Relaxed surfaces of CdBe3Se4 (Pna21)

Miller indices refer to the conventional cell with roughly a = 6.6 Å, b = 15.3 Å, c = 6.2 Å. A slab's termination, or an adsorbate's site, needn't be the most stable one. Unless it was free, the lattice is the bulk crystal's, which may come from another functional.

A (010) slab (12 Be, 4 Cd and 16 Se atoms), relaxed in r2SCAN+rVV10:
32
Lattice="6.1825 0 0 0 6.5575 0 0 0 27.833" pbc="T T F"
Se 5.316 6.427 7.094
Se 2.721 3.801 7.305
Cd 0.207 4.168 7.649
Be 3.381 5.803 7.776
Be 6.12 0.532 9.049
Se 2.25 0.581 9.112
Be 3.095 2.739 9.221
Se 5.344 2.579 9.446
Se 5.331 5.858 10.759
Be 3.077 5.984 10.894
Se 2.255 3.863 11.048
Be 6.163 3.82 11.107
Se 2.577 0.632 12.677
Cd 6.143 0.593 12.883
Be 3.087 2.795 12.857
Se 5.307 3.068 13.029
Se 2.215 3.489 14.804
Cd 3.052 5.964 14.95
Be 6.178 3.762 14.976
Se 5.668 5.925 15.156
Be 3.072 2.737 16.726
Se 5.346 2.694 16.785
Be 6.169 0.573 16.939
Se 2.239 0.699 17.074
Se 2.252 3.979 18.387
Be 0.004 3.819 18.612
Se 5.342 5.977 18.721
Be 3.029 6.025 18.784
Be 0.29 0.754 20.057
Cd 3.299 2.389 20.184
Se 5.812 2.756 20.528
Se 2.224 0.131 20.739

A (010) slab (12 Be, 4 Cd and 16 Se atoms), relaxed in r2SCAN+rVV10:
32
Lattice="6.1825 0 0 0 6.5575 0 0 0 28.3423" pbc="T T F"
Se 5.357 5.873 7.036
Se 2.247 3.868 7.551
Be 3.376 5.668 7.805
Be 0.176 4.243 7.967
Se 2.596 0.65 9.104
Cd 6.149 0.552 9.2
Be 3.089 2.825 9.304
Se 5.328 3.037 9.462
Se 2.235 3.478 11.277
Be 0.013 3.751 11.418
Cd 3.055 5.964 11.391
Se 5.684 5.927 11.548
Be 3.084 2.714 13.19
Se 5.354 2.671 13.206
Be 0.002 0.553 13.369
Se 2.246 0.688 13.518
Se 2.246 3.966 14.824
Be 0.002 3.832 14.973
Se 5.354 5.95 15.136
Be 3.084 5.993 15.152
Se 5.684 2.648 16.794
Be 0.013 0.472 16.924
Cd 3.055 2.686 16.951
Se 2.235 0.2 17.065
Se 5.328 6.316 18.88
Be 3.089 6.103 19.038
Cd 6.149 3.831 19.142
Se 2.596 3.929 19.239
Be 0.176 0.965 20.375
Be 3.376 2.389 20.537
Se 2.247 0.589 20.792
Se 5.357 2.594 21.306

A (110) slab (24 Be, 8 Cd and 32 Se atoms), relaxed in r2SCAN+rVV10 with the first 25 atoms held:
64
Lattice="6.1825 0 0 0 16.6061 0 0 0 26.1608" pbc="T T F"
Cd 3.091 3.994 10.92
Se 5.71 3.788 10.961
Se 2.619 6.57 11.148
Cd 0 6.363 11.189
Se 5.37 10.297 11.664
Be 3.125 10.466 11.735
Cd 0 12.764 12.006
Se 2.619 12.593 12.128
Be 3.116 0.547 12.442
Se 5.383 0.534 12.397
Be 0.034 2.609 12.774
Se 2.279 2.545 12.946
Be 3.13 7.238 13.215
Se 5.351 7.22 13.519
Be 0.025 9.288 13.461
Se 2.292 9.312 13.501
Se 2.259 15.688 13.902
Be 3.13 13.632 14.035
Be 0.038 15.921 14.099
Se 5.351 13.866 14.231
Se 5.383 3.636 14.633
Se 2.259 5.728 14.615
Be 3.116 3.66 14.673
Be 0.038 5.709 14.919
Se 5.37 10.402 15.187
Se 5.387 4.549 7.349
Se 2.292 6.702 7.511
Be 3.314 4.834 7.753
Se 2.266 13.092 7.782
Be 0.22 6.339 7.914
Se 5.355 11.159 8.075
Se 2.251 3.097 8.524
Be 3.259 11.344 8.488
Be 0.278 12.926 8.529
Se 5.409 1.048 8.603
Be 6.161 3.104 8.863
Be 3.378 1.344 9.082
Se 5.367 7.797 9.119
Be 3.122 7.713 9.305
Be 0 9.815 9.62
Se 2.288 9.802 9.711
Cd 3.091 14.154 10.013
Se 5.711 14.37 9.963
Be 0.025 16.552 10.333
Se 2.29 0.033 10.413
Be 3.123 10.259 15.449
Se 2.287 12.401 15.713
Be 6.158 12.414 15.765
Se 5.713 0.328 16.02
Cd 3.093 0.081 16.222
Be 0.007 2.476 16.415
Se 2.283 2.598 16.465
Cd 0.321 8.865 16.916
Se 5.679 6.392 16.991
Cd 3.014 6.691 17.014
Be 3.395 13.415 17.335
Se 2.779 9.273 17.397
Cd 0.274 15.054 17.688
Se 5.375 12.74 17.804
Be 3.329 3.62 18.067
Be 0.358 4.871 18.284
Se 5.387 3.069 18.401
Se 2.753 15.186 18.353
Se 2.31 5.186 19.084

A (100) slab (24 Be, 8 Cd and 32 Se atoms), relaxed in r2SCAN+rVV10:
64
Lattice="6.1825 0 0 0 15.2566 0 0 0 25.6119" pbc="T T F"
Se 5.372 4.423 7.012
Se 5.851 8.893 7.023
Se 5.38 12.455 7.312
Se 5.37 0.9 7.519
Cd 3.415 8.665 7.658
Be 3.355 12.539 7.849
Be 3.46 4.494 7.875
Be 3.323 0.962 7.958
Se 2.213 14.366 8.059
Cd 6.073 6.597 8.286
Be 6.081 2.818 8.36
Be 6.124 10.645 8.369
Be 6.114 14.251 8.372
Se 2.26 2.783 8.544
Se 2.546 6.351 8.506
Se 2.239 10.811 8.526
Se 5.34 3.159 10.467
Se 5.347 10.459 10.546
Be 3.082 10.467 10.596
Se 5.674 14.056 10.564
Cd 3.051 14.237 10.612
Be 3.104 3.028 10.679
Be 3.098 6.593 10.682
Se 5.327 6.717 10.867
Se 2.22 8.539 11.334
Be 6.172 8.652 11.588
Be 6.159 4.813 11.699
Be 6.165 12.23 11.714
Cd 6.136 1.055 11.794
Se 2.252 4.805 11.775
Se 2.577 1.232 11.857
Se 2.233 12.094 11.863
Se 5.325 4.466 13.749
Cd 3.044 8.684 13.818
Se 5.669 8.86 13.755
Se 5.343 12.434 13.837
Be 3.074 4.601 13.898
Be 3.068 12.441 13.913
Be 3.081 1.024 14.024
Se 5.311 0.911 14.277
Se 2.235 14.346 14.745
Be 0.013 10.656 14.933
Be 0.007 14.221 14.93
Be 6.173 2.839 15.016
Se 2.582 6.427 15.048
Cd 6.142 6.609 15
Se 2.256 2.831 15.066
Se 2.248 10.788 15.145
Se 5.33 3.182 17.086
Se 5.351 10.411 17.068
Se 5.637 13.98 17.106
Be 3.032 3.017 17.243
Be 3.023 6.623 17.24
Be 2.99 10.446 17.252
Cd 2.981 14.226 17.326
Se 5.304 6.738 17.552
Be 0.232 8.59 17.654
Be 0.368 12.122 17.737
Be 0.264 4.911 17.763
Cd 0.324 1.037 17.954
Se 2.279 8.528 18.092
Se 2.289 4.827 18.3
Se 2.76 1.265 18.589
Se 2.281 12.051 18.599

A (120) slab (36 Be, 12 Cd and 48 Se atoms), relaxed in r2SCAN+rVV10 with the first 37 atoms held:
96
Lattice="6.1825 0 0 0 20.1188 0 0 0 28.7765" pbc="T T F"
Se 5.351 11.234 11.641
Be 0.025 16.828 12.163
Se 2.292 16.853 12.202
Be 0.034 6.613 12.311
Se 5.37 14.771 12.28
Se 2.279 6.603 12.495
Be 3.125 14.761 12.463
Be 3.116 4.545 12.612
Se 5.383 4.52 12.573
Se 2.259 10.139 13.134
Be 0.038 10.213 13.429
Cd 0 0.227 13.51
Se 2.619 0.1 13.678
Se 5.383 8.148 13.777
Be 3.116 8.183 13.808
Se 5.37 17.89 13.923
Be 3.125 18.072 13.94
Se 2.259 3.585 14.444
Se 2.619 14.179 14.546
Be 0.038 3.866 14.561
Cd 0 13.994 14.647
Cd 3.091 11.654 15.1
Be 3.13 1.663 15.186
Se 5.71 11.469 15.201
Se 5.351 1.945 15.303
Be 0.034 7.576 15.807
Se 2.279 7.758 15.825
Be 0.025 17.465 15.939
Se 2.292 17.5 15.97
Se 5.71 5.429 16.069
Cd 3.091 5.302 16.237
Be 3.13 15.435 16.318
Se 5.351 15.509 16.614
Be 0.025 0.984 17.135
Se 2.292 1.009 17.174
Be 0.034 10.887 17.284
Se 5.37 19.045 17.253
Se 5.375 10.428 7.182
Se 2.29 12.644 7.243
Se 2.264 2.332 7.36
Se 5.362 0.269 7.625
Be 0.239 12.216 7.684
Be 0.191 2.148 7.876
Be 3.419 10.952 7.901
Se 2.271 5.865 8.017
Be 3.29 0.604 8.085
Se 2.776 16.041 8.467
Be 2.995 3.909 8.746
Se 5.352 3.853 8.83
Be 0.36 5.677 8.89
Se 5.35 13.628 8.938
Be 3.057 13.897 8.936
Cd 0.285 15.964 8.872
Se 2.243 19.412 9.453
Cd 6.173 9.739 9.589
Se 2.638 9.87 9.611
Be 0.014 19.739 9.572
Cd 3.067 7.265 10.044
Be 3.132 17.439 10.138
Se 5.714 7.195 10.203
Se 5.353 17.794 10.319
Se 2.274 3.47 10.846
Be 0.032 3.275 10.885
Be 0.023 13.188 10.979
Se 2.289 13.249 11
Se 5.694 1.144 11.134
Cd 3.065 1.014 11.278
Be 3.122 11.169 11.359
Be 3.124 19.032 17.427
Se 2.279 10.898 17.468
Be 3.116 8.843 17.57
Se 5.389 8.8 17.57
Se 2.253 14.411 18.09
Be 0.039 14.555 18.481
Cd 6.174 4.628 18.561
Se 2.614 4.404 18.667
Se 5.376 12.431 18.722
Se 5.383 2.114 18.891
Be 3.124 2.224 18.933
Be 3.068 12.466 18.852
Se 2.272 7.94 19.457
Se 2.591 18.409 19.523
Be 6.159 8.132 19.637
Be 3.443 6.132 19.656
Cd 3.466 15.966 19.748
Cd 6.117 18.13 19.689
Be 0.332 11.488 20.349
Se 5.387 6.217 20.434
Se 5.89 15.604 20.392
Be 0.224 1.138 20.539
Cd 3.362 9.909 20.823
Be 3.432 19.97 20.79
Se 2.286 1.647 20.902
Se 2.272 12.235 20.901
Se 5.87 9.659 21.247
Se 5.377 19.754 21.637

A (140) slab (48 Be, 16 Cd and 64 Se atoms), relaxed in r2SCAN+rVV10:
128
Lattice="6.1825 0 0 0 30.3442 0 0 0 25.7989" pbc="T T F"
Se 2.777 6.91 6.955
Se 2.312 25.878 7.048
Se 2.263 2.531 7.067
Se 2.262 21.444 7.164
Se 2.291 14.273 7.407
Se 2.273 10.486 7.486
Se 2.76 17.923 7.464
Se 2.271 29.346 7.585
Cd 0.382 6.702 7.728
Be 0.366 25.733 7.805
Be 0.265 14.142 7.93
Cd 0.277 18.011 7.874
Be 0.334 21.822 7.866
Be 0.361 2.608 7.95
Be 0.241 10.48 7.989
Se 5.308 12.317 8.083
Be 0.229 29.334 8.093
Se 5.643 23.787 8.158
Cd 2.98 23.683 8.265
Be 2.975 0.923 8.403
Cd 3.001 4.683 8.352
Be 3.049 8.597 8.375
Be 3.018 12.4 8.357
Be 2.992 27.441 8.436
Se 5.341 0.868 8.502
Be 3.024 19.866 8.526
Se 5.356 27.447 8.521
Be 3.026 16.024 8.592
Se 5.643 4.454 8.676
Se 5.312 8.756 8.697
Se 5.323 15.818 8.683
Se 5.308 20.202 8.654
Se 2.247 1.184 10.517
Se 2.228 8.203 10.47
Se 2.573 12.525 10.543
Be 0.01 1.011 10.634
Se 2.229 27.129 10.557
Cd 6.133 12.349 10.655
Se 2.248 19.921 10.693
Be 6.163 19.896 10.723
Be 0.018 27.451 10.654
Be 0.009 8.373 10.756
Se 2.245 16.138 10.758
Be 6.165 16.078 10.759
Cd 6.14 23.666 10.798
Be 0.009 4.621 10.863
Se 2.258 4.672 10.948
Se 2.583 23.59 10.919
Se 5.315 17.994 11.486
Be 3.066 18.049 11.644
Se 5.685 29.413 11.56
Be 3.066 6.574 11.738
Cd 3.064 29.336 11.655
Be 3.071 2.789 11.798
Se 5.346 2.751 11.82
Se 5.344 6.539 11.754
Cd 3.03 10.295 11.819
Be 3.071 14.296 11.771
Be 3.071 21.667 11.919
Be 3.08 25.542 11.874
Se 5.307 25.859 11.94
Se 5.654 10.143 11.985
Se 5.302 14.429 11.995
Se 5.322 21.497 12.006
Se 2.231 6.845 13.793
Se 2.21 13.913 13.804
Se 2.563 18.199 13.814
Se 2.216 2.483 13.859
Be 6.172 2.8 13.925
Be 6.162 6.675 13.88
Be 6.162 14.046 14.028
Cd 6.121 18.047 13.98
Se 2.252 21.803 14.045
Se 2.255 25.591 13.979
Be 6.163 25.553 14.001
Be 6.157 21.768 14.061
Cd 6.155 29.35 14.144
Be 6.157 10.293 14.155
Se 2.594 29.273 14.238
Se 2.224 10.348 14.313
Se 5.674 4.752 14.88
Be 3.1 23.72 14.936
Se 5.349 23.669 14.85
Cd 3.049 4.676 15.001
Se 5.337 12.204 15.041
Be 3.073 12.263 15.04
Be 3.101 19.969 15.043
Be 3.11 0.891 15.145
Be 3.072 8.446 15.076
Se 5.339 8.421 15.105
Cd 3.042 15.993 15.144
Se 5.32 1.213 15.242
Be 3.102 27.331 15.165
Se 5.664 15.817 15.256
Se 5.319 20.139 15.329
Se 5.339 27.158 15.282
Se 2.217 8.14 17.145
Se 2.232 12.524 17.116
Se 2.221 19.586 17.102
Se 2.552 23.887 17.123
Be 6.117 12.318 17.207
Se 2.265 0.895 17.278
Be 6.115 8.476 17.273
Se 2.249 27.474 17.297
Be 6.083 0.901 17.363
Be 6.109 15.942 17.442
Be 6.141 19.745 17.424
Cd 6.092 23.659 17.447
Be 6.067 27.418 17.396
Cd 6.071 4.659 17.534
Se 2.552 4.555 17.64
Se 2.217 16.025 17.715
Be 3.321 29.352 17.706
Be 3.333 17.862 17.81
Be 3.452 25.733 17.849
Be 3.425 6.52 17.933
Cd 3.368 10.331 17.925
Be 3.356 14.2 17.869
Be 3.457 2.609 17.994
Cd 3.474 21.64 18.071
Se 5.362 29.341 18.214
Se 5.851 10.419 18.335
Se 5.364 17.856 18.313
Se 5.382 14.068 18.392
Se 5.354 6.898 18.635
Se 5.355 25.81 18.732
Se 5.403 2.464 18.75
Se 5.868 21.432 18.844

A (130) slab (36 Be, 12 Cd and 48 Se atoms), relaxed in r2SCAN+rVV10 with the first 36 atoms held:
96
Lattice="6.1825 0 0 0 24.8952 0 0 0 27.0422" pbc="T T F"
Se 5.71 14.283 11.237
Se 2.292 24.142 11.242
Be 3.13 18.393 11.54
Se 5.37 22.117 11.735
Cd 0 2.93 11.826
Se 5.351 18.524 11.815
Be 3.125 22.143 11.916
Se 2.619 2.839 12.016
Se 2.259 6.406 12.071
Be 0.038 6.705 12.13
Be 0.034 10.59 12.609
Se 2.279 10.772 12.59
Se 5.37 0.606 12.721
Be 3.125 0.788 12.702
Be 3.13 4.672 13.181
Se 5.351 4.971 13.24
Se 5.71 8.538 13.295
Be 0.034 14.129 13.395
Cd 3.091 8.447 13.485
Se 2.259 17.749 13.496
Se 2.279 14.156 13.576
Be 0.038 17.88 13.771
Se 5.383 12.131 14.069
Be 3.116 12.163 14.102
Se 2.619 21.99 14.073
Cd 0 21.829 14.209
Se 5.383 15.927 14.525
Be 3.116 15.967 14.548
Be 0.025 0.592 14.782
Se 2.292 0.632 14.805
Cd 3.091 19.626 15.121
Be 0.025 4.396 15.227
Se 2.292 4.428 15.261
Se 5.71 19.465 15.256
Be 3.13 23.575 15.558
Se 5.37 2.403 15.753
Se 2.301 19.048 7.228
Se 5.384 16.859 7.609
Be 0.251 18.712 7.745
Se 2.806 22.628 7.77
Se 2.314 1.249 7.955
Be 3.426 17.515 8.203
Cd 0.324 22.623 8.187
Se 2.354 5.609 8.428
Be 3.071 20.614 8.641
Be 0.378 1.511 8.684
Se 5.365 20.348 8.689
Be 0.399 5.377 9.132
Be 3.068 24.398 9.091
Se 5.672 3.409 9.238
Se 5.355 24.695 9.239
Se 2.278 12.55 9.341
Cd 3.008 3.289 9.404
Se 2.3 8.981 9.394
Be 0.255 8.916 9.874
Be 3.018 6.985 10.005
Se 5.382 6.989 10.038
Cd 6.17 16.647 10.105
Se 2.636 16.781 10.09
Be 0.366 12.548 10.229
Se 5.361 10.732 10.498
Be 3 10.776 10.454
Be 0.027 20.306 10.778
Se 2.294 20.368 10.789
Cd 3.07 14.324 11.047
Be 0.031 24.103 11.237
Se 5.359 23.713 15.846
Be 3.126 2.425 15.92
Cd 6.176 8.247 15.903
Se 2.613 8.024 16.043
Se 2.249 11.619 16.102
Be 6.147 11.925 16.241
Se 2.269 15.959 16.628
Se 5.387 5.849 16.725
Be 3.127 5.951 16.746
Be 3.439 9.905 16.668
Be 6.155 15.743 16.683
Cd 3.407 13.688 17.141
Se 5.38 10.189 17.402
Be 6.153 19.287 17.43
Se 5.889 13.711 17.545
Se 2.256 22.906 17.53
Be 3.402 17.505 17.606
Se 2.261 19.325 17.683
Be 6.18 23.039 17.871
Be 3.379 21.122 18.024
Se 2.598 2.228 18.097
Se 5.425 17.302 18.114
Cd 6.13 1.973 18.318
Be 0.232 5.212 18.533
Se 5.405 21.065 18.544
Se 2.293 5.784 18.792
Cd 3.521 24.793 18.766
Be 3.444 4.005 19.036
Se 5.92 24.53 19.498
Se 5.388 3.955 19.907

A (110) slab (48 Be, 16 Cd and 64 Se atoms), relaxed in r2SCAN+rVV10:
128
Lattice="6.1825 0 0 0 33.2123 0 0 0 26.6974" pbc="T T F"
Se 5.779 1.07 7.03
Se 2.684 4.212 7.254
Cd 3.378 1.753 7.573
Cd 0.299 3.422 7.78
Se 5.306 7.575 7.792
Se 5.334 24.195 7.783
Se 2.709 10.125 8.202
Se 2.717 26.724 8.23
Be 3.366 8.114 8.539
Be 3.412 24.723 8.54
Cd 0.192 9.78 8.558
Cd 0.195 26.392 8.578
Se 5.33 14.597 8.702
Se 5.364 31.147 8.675
Be 6.12 0.006 8.954
Se 2.226 16.645 9.055
Se 2.24 33.177 9.136
Be 3.255 14.777 9.218
Be 3.327 31.303 9.193
Be 3.081 4.65 9.387
Be 0.144 16.326 9.503
Se 5.338 21.149 9.589
Be 6.064 23.232 9.638
Be 6.106 6.715 9.664
Se 5.305 4.624 9.779
Se 2.233 6.729 9.824
Se 2.244 23.32 9.796
Be 3.284 21.399 9.973
Se 2.208 13.107 10.114
Se 2.22 29.711 10.131
Be 3.103 11.034 10.19
Be 3.118 27.636 10.212
Be 6.159 13.366 10.352
Be 6.167 29.987 10.355
Se 5.331 11.273 10.452
Se 5.343 27.883 10.47
Se 2.213 19.744 10.842
Be 3.067 1.07 10.926
Se 5.34 1.052 10.894
Se 2.212 3.147 10.859
Be 3.053 17.649 10.851
Se 5.338 17.67 10.938
Be 6.155 19.789 11.111
Be 6.162 3.124 11.199
Se 5.333 24.403 11.449
Se 5.317 7.819 11.462
Be 3.065 7.747 11.688
Be 3.088 24.372 11.672
Se 2.252 9.841 11.963
Be 6.156 9.833 11.978
Se 2.26 26.444 11.982
Be 6.162 26.421 11.97
Se 5.668 14.359 12.312
Se 5.671 30.975 12.3
Cd 3.038 14.193 12.374
Cd 3.047 30.794 12.394
Se 2.235 0.062 12.724
Be 6.17 16.494 12.715
Se 2.237 16.669 12.715
Be 6.167 33.105 12.671
Cd 3.037 3.991 13.204
Se 5.664 20.404 13.209
Cd 3.043 20.576 13.212
Se 5.662 3.802 13.25
Se 2.571 23.162 13.447
Cd 6.134 6.388 13.486
Se 2.572 6.559 13.488
Cd 6.128 22.973 13.494
Se 5.328 10.295 13.983
Be 3.079 10.47 13.983
Se 5.327 26.902 13.973
Be 3.076 27.071 14.026
Cd 6.13 12.771 14.323
Cd 6.138 29.382 14.303
Se 2.577 12.605 14.386
Se 2.579 29.201 14.397
Be 3.071 0.543 14.727
Se 5.351 0.52 14.716
Be 3.065 17.131 14.719
Se 5.343 17.123 14.734
Be 6.179 2.592 15.026
Be 6.156 19.216 15.009
Se 2.242 2.561 15.249
Se 2.226 19.145 15.236
Be 3.071 23.84 15.499
Be 3.064 7.174 15.587
Se 2.246 9.294 15.759
Be 6.144 9.315 15.846
Se 5.304 23.817 15.838
Se 2.249 25.912 15.804
Be 6.158 25.894 15.771
Se 5.305 7.22 15.855
Se 2.24 15.691 16.246
Se 2.252 32.293 16.228
Be 3.068 13.597 16.345
Be 3.076 30.189 16.343
Be 0.012 15.93 16.507
Be 0.027 32.54 16.486
Se 5.299 13.857 16.584
Se 5.311 30.466 16.567
Be 0.193 5.565 16.725
Se 5.335 3.644 16.902
Se 5.325 20.235 16.873
Se 2.214 22.339 16.919
Be 3.015 20.248 17.034
Be 2.972 3.731 17.059
Se 2.247 5.815 17.108
Be 3.235 10.638 17.194
Be 6.172 22.314 17.31
Be 0.164 12.187 17.479
Be 0.235 28.873 17.505
Se 5.317 10.319 17.642
Se 5.331 26.999 17.562
Be 3.029 26.958 17.744
Se 2.239 12.367 17.995
Se 2.273 29.03 18.022
Cd 3.286 0.572 18.119
Cd 3.283 17.183 18.14
Be 0.321 2.241 18.157
Be 0.275 18.85 18.158
Se 5.809 0.24 18.467
Se 5.801 16.839 18.495
Se 2.242 2.769 18.915
Se 2.214 19.389 18.906
Cd 3.39 23.542 18.917
Cd 0.286 25.211 19.125
Se 5.776 22.752 19.443
Se 2.688 25.894 19.668
